Relaxed structures from a DFT study of a free-standing 1.11 nm thick (100) film of IrSi (Pnma); 12 atomic layers, both faces Si-terminated and cut 1.00 Å above the next Ir layer

They can include metastable forms, forms that only their symmetry keeps from distorting, and reference structures, such as a clean host or a free molecule. Many lattices were held, and may come from another functional.

A film (8 Ir and 8 Si atoms), relaxed in PBEsol:
16
Lattice="3.2566 0 0 0 6.2777 0 0 0 25.3" pbc="T T F"
Si 2.442 0.412 7.698
Ir 0.814 1.921 8.532
Ir 2.442 4.461 8.522
Si 0.814 5.847 9.509
Si 2.442 2.723 10.259
Ir 0.814 1.248 11.269
Ir 2.442 4.978 11.281
Si 0.814 3.522 12.268
Si 2.442 0.383 13.032
Ir 0.814 1.839 14.019
Ir 2.442 4.387 14.031
Si 0.814 5.862 15.041
Si 2.442 2.708 15.791
Ir 0.814 1.322 16.778
Ir 2.442 5.06 16.768
Si 0.814 3.551 17.602

A film (8 Ir and 8 Si atoms), relaxed in r2SCAN:
16
Lattice="3.2566 0 0 0 6.2777 0 0 0 25.3" pbc="T T F"
Si 2.442 0.415 7.669
Ir 0.814 1.902 8.514
Ir 2.442 4.474 8.513
Si 0.814 5.858 9.481
Si 2.442 2.724 10.253
Ir 0.814 1.253 11.257
Ir 2.442 4.966 11.281
Si 0.814 3.518 12.263
Si 2.442 0.379 13.037
Ir 0.814 1.827 14.019
Ir 2.442 4.392 14.043
Si 0.814 5.863 15.047
Si 2.442 2.72 15.819
Ir 0.814 1.336 16.787
Ir 2.442 5.041 16.786
Si 0.814 3.553 17.631
